Relaxed structures: amorphous Co36Fe34B20Ti10

A learned potential made each cell by melting and quenching, and DFT then relaxed it at 0 K.

A cell of the glass, with its volume free (20 B, 36 Co, 34 Fe and 10 Ti atoms), relaxed in r2SCAN:
100
Lattice="10.189 0 0 0 10.189 0 0 0 10.189" pbc="T T T"
Fe 1.089 4.61 0.121
Fe 8.69 3.833 0.2
Ti 2.973 5.999 0.29
Co 0.732 7.622 0.319
Co 3.21 8.584 0.339
Co 7.107 0.602 0.497
B 8.842 7.706 0.475
B 7.518 8.842 0.521
B 0.244 2.834 0.636
B 7.191 2.598 0.846
Fe 5.181 2.411 1.119
Co 9.425 9.725 1.084
Co 9.154 5.798 1.418
Co 3.097 0.636 1.472
Co 7.096 7.16 1.541
Fe 6.847 4.54 1.584
Ti 2.661 3.133 1.752
B 0.884 6.161 1.801
Fe 0.841 1.326 1.871
Co 4.565 4.653 1.887
Fe 5.3 9.891 1.934
Co 8.775 1.881 1.99
Fe 4.614 7.104 1.953
B 2.266 7.343 1.979
Fe 1.393 9.249 1.969
Fe 0.186 3.918 2.421
Fe 9.59 7.8 2.593
Fe 6.592 1.742 2.881
Fe 2.354 5.367 2.871
Ti 7.721 9.632 2.938
Fe 3.485 8.79 3.048
B 8.052 6.381 3.214
Co 4.169 1.79 3.274
B 5.642 3.659 3.363
Co 6.145 5.8 3.479
Fe 9.945 10.071 3.641
B 10 2.127 3.686
Ti 8.016 3.902 3.699
Co 9.953 5.729 3.875
Co 1.475 7.515 3.928
Fe 5.923 8.13 3.885
Fe 2.161 0.426 4.015
Co 1.702 2.877 4.005
Fe 3.744 3.931 4.404
Fe 3.854 6.654 4.395
Co 8.324 1.554 4.705
Co 4.394 10.154 4.786
Co 9.245 7.697 5.029
Co 5.808 2.279 5.104
Co 1.788 5.289 5.121
B 2.913 8.682 5.081
Co 6.559 10.012 5.208
Fe 9.937 3.601 5.327
B 5.912 6.582 5.333
Co 5.767 4.532 5.356
Co 7.926 5.736 5.518
Co 0.948 9.138 5.542
Co 0.565 1.304 5.602
Co 3.242 1.862 5.731
Fe 8.753 9.71 6.013
Fe 4.736 8.168 6.222
Fe 7.696 3.422 6.443
Co 2.285 7.286 6.412
B 7.115 1.284 6.473
Co 1.957 3.55 6.55
Fe 3.834 5.468 6.506
Fe 10.14 5.722 6.54
Co 7.089 7.97 6.489
Co 5.001 0.96 7.039
Ti 2.771 9.814 7.244
Co 9.003 1.423 7.263
B 8.571 6.89 7.305
B 0.297 10.038 7.254
Fe 4.848 3.346 7.364
Ti 6.157 5.819 7.493
Fe 0.381 7.956 7.573
Fe 1.22 1.567 7.805
B 3.2 2.112 8.021
Fe 6.672 9.887 7.951
B 5.783 7.993 8.117
Ti 10.013 3.531 8.22
Co 8.128 4.953 8.171
Fe 1.883 5.597 8.154
Fe 3.912 7.264 8.383
B 2.113 3.487 8.566
B 4.241 5.169 8.568
Ti 7.219 2.105 8.732
B 2.012 7.821 8.851
Ti 8.946 9.366 8.874
Fe 9.728 6.212 9.144
Co 7.501 7.41 9.052
Fe 6.075 4.066 9.541
Co 1.268 9.87 9.525
Ti 4.404 0.811 9.567
Co 3.745 3.59 9.68
Co 9.56 1.432 9.789
Co 1.903 2.008 9.926
Fe 5.496 6.312 10.021
Fe 5.54 8.734 9.967
B 7.624 5.668 10.106

A cell of the glass, with its volume free (20 B, 36 Co, 34 Fe and 10 Ti atoms), relaxed in r2SCAN:
100
Lattice="10.1996 0 0 0 10.1996 0 0 0 10.1996" pbc="T T T"
Fe 6.791 1.887 0.175
Fe 1.25 6.432 0.313
Fe 0.058 0.207 0.399
Co 7.967 4.049 0.433
B 2.183 4.512 0.397
Co 5.796 9.834 0.433
Co 7.889 7.757 0.462
Fe 0.06 4.008 0.616
B 1.4 8.527 0.618
Fe 3.526 7.917 0.928
Co 5.472 4.099 1.226
B 5.182 6.219 1.203
B 2.944 1.18 1.533
Co 8.91 1.902 1.586
Co 3.132 3.137 1.588
Co 9.413 6.032 1.563
Fe 9.842 8.357 1.596
Co 3.35 5.544 1.737
B 7.208 3.075 2.032
Co 4.127 9.846 2.045
Ti 7.688 9.964 2.039
Fe 7.205 5.686 2.144
Fe 1.699 9.893 2.221
Ti 5.26 1.717 2.301
Co 0.956 2.117 2.314
B 9.982 0.347 2.421
Co 1.215 4.772 2.438
Fe 5.823 8.026 2.398
Co 1.571 7.282 2.572
B 3.725 7.248 2.915
Fe 9.105 3.866 2.956
Co 8.162 7.719 3.041
Co 5.207 5.87 3.339
B 2.358 3.448 3.413
Fe 4.433 3.809 3.465
Co 7.339 1.64 3.564
Co 3.023 1.474 3.709
Co 0.065 9.095 3.842
Co 6.809 3.941 3.881
Fe 9.88 6.067 3.923
Co 2.885 8.814 3.945
Co 5.442 9.956 4.053
Fe 2.721 5.822 4.249
Ti 9.626 1.368 4.463
Co 0.794 3.344 4.588
Co 4.826 7.708 4.74
Fe 7.718 9.665 4.749
Co 5.18 2 4.932
B 9.036 7.841 4.89
Ti 7.039 6.537 4.997
Fe 1.107 7.393 5.228
Co 3.252 3.593 5.32
Fe 8.791 4.416 5.416
B 4.535 5.798 5.461
B 1.976 9.141 5.622
Co 1.45 0.814 5.763
B 3.264 1.696 5.78
Ti 7.388 2.247 6.027
Co 5.839 4.357 6.02
Fe 3.93 9.999 5.972
B 5.977 0.455 6.064
Fe 1.135 5.097 6.079
B 8.022 8.257 6.258
Fe 10.012 9.216 6.259
Fe 3.266 7.378 6.434
Co 6.017 8.719 6.496
Fe 9.394 6.796 6.692
Fe 9.546 2.771 7.074
Co 3.48 5.018 7.108
Fe 8.055 10.121 7.142
Ti 1.823 2.855 7.163
Ti 4.77 2.458 7.341
B 9.777 4.933 7.447
Fe 5.473 6.598 7.395
Fe 7.638 5.295 7.471
Fe 1.878 9.094 7.606
Fe 1.325 6.712 7.899
Co 3.025 0.958 7.959
Fe 0.341 0.641 8.137
B 5.333 4.583 8.142
Co 5.998 0.576 8.189
Co 7.579 7.73 8.2
Co 7.084 3.286 8.322
B 7.805 1.472 8.389
Ti 4.3 8.941 8.557
B 9.082 4.114 8.822
Fe 1.185 4.529 8.781
Fe 10.017 8.411 9.06
Co 3.531 3.638 9.272
Ti 3.654 6.052 9.349
Co 9.276 6.102 9.277
B 2.23 7.988 9.379
Fe 9.263 2.22 9.49
B 5.508 3.389 9.507
Fe 6.521 5.53 9.623
Co 8.143 9.989 9.611
Fe 4.325 1.47 10.033
Ti 1.684 2.15 9.99
Fe 5.738 7.623 9.977
Co 2.494 10.028 10.057

A cell of the glass, with its volume free (20 B, 36 Co, 34 Fe and 10 Ti atoms), relaxed in r2SCAN:
100
Lattice="10.1978 0 0 0 10.1978 0 0 0 10.1978" pbc="T T T"
Co 4.828 0.007 0.1
Co 1.038 1.496 0.17
Co 6.731 4.063 0.33
B 2.209 5.443 0.26
Fe 9.071 0.652 0.424
B 7.507 2.137 0.414
Ti 4.263 4.293 0.484
Co 3.795 6.733 0.476
Co 0.321 9.019 0.785
Fe 1.618 3.577 1.183
B 4.942 8.414 1.233
B 8.06 5.328 1.342
Fe 6.128 6.356 1.293
Fe 1.159 6.864 1.426
Co 8.479 7.375 1.42
Co 2.745 8.795 1.445
Co 6.799 9.432 1.382
Ti 5.636 1.803 1.703
Fe 2.868 0.919 1.808
Co 10.083 2.471 2.186
Co 3.629 2.998 2.335
Fe 9.986 4.956 2.291
Co 8.113 1.312 2.435
Fe 7.719 3.594 2.397
Fe 2.682 5.326 2.452
Fe 0.561 0.148 2.627
Fe 4.23 7.159 2.78
Co 8.722 9.254 2.826
Co 4.687 9.749 2.8
Fe 5.389 4.58 3.06
Co 7.862 5.88 3.313
Co 9.951 7.37 3.299
B 6.551 0.324 3.377
Ti 6.45 8.098 3.366
Fe 1.629 2.157 3.686
Fe 2.018 7.815 3.735
Co 4.637 1.583 4.149
Fe 2.698 10.188 4.226
Fe 6.854 2.245 4.337
B 9.491 5.645 4.302
Co 3.159 3.715 4.38
Ti 9.373 3.217 4.543
B 7.202 4.353 4.454
Fe 1.25 5.219 4.55
Fe 8.33 0.306 4.735
Fe 3.654 5.962 4.664
Fe 6.094 6.207 4.874
Fe 0.329 9.4 4.945
Co 4.148 8.306 5.034
Co 8.014 7.883 5.086
Fe 6.063 9.966 5.411
B 1.42 1.13 5.554
Ti 5.236 3.99 5.604
Fe 10.122 7.117 5.687
B 4.13 0.112 5.896
Co 1.168 3.118 5.949
B 5.936 7.975 5.854
Co 3.298 1.991 6.022
B 7.487 3.535 5.977
Co 8.384 5.372 5.989
B 8.148 1.997 6.127
Fe 2.217 7.209 6.413
Co 2.841 4.65 6.483
Fe 9.899 0.972 6.643
B 7.526 0.533 6.69
Fe 2.265 9.721 6.689
Co 6.072 1.996 6.797
Fe 4.645 6.331 6.861
B 0.549 8.665 7.008
Fe 8.61 9.09 7.024
Co 0.659 5.301 7.111
Fe 9.376 3.314 7.32
Fe 4.482 8.722 7.45
Ti 7.108 7.011 7.558
Co 4.223 0.843 7.926
Co 1.798 1.524 7.853
Ti 4.256 3.406 8.034
Fe 7.063 4.126 8.049
Fe 9.632 7.234 8.043
B 8.982 5.199 8.11
Co 6.422 9.92 8.17
Fe 8.085 1.516 8.478
Co 2.949 5.608 8.599
B 10.117 1.799 8.718
B 4.197 7.164 8.741
Co 0.207 9.858 8.682
Ti 1.507 3.636 8.79
Ti 1.809 7.712 9.012
Co 5.49 5.644 9.054
Co 5.852 2.058 9.304
Co 8.226 8.82 9.538
Fe 2.513 10.1 9.486
Co 0.351 5.565 9.691
Fe 7.964 6.113 9.651
Co 5.935 7.973 9.666
B 3.898 8.539 9.745
B 6.937 0.477 10.031
Co 3.435 2.066 9.989
B 9.748 7.413 10.039
Ti 9.179 3.58 10.085
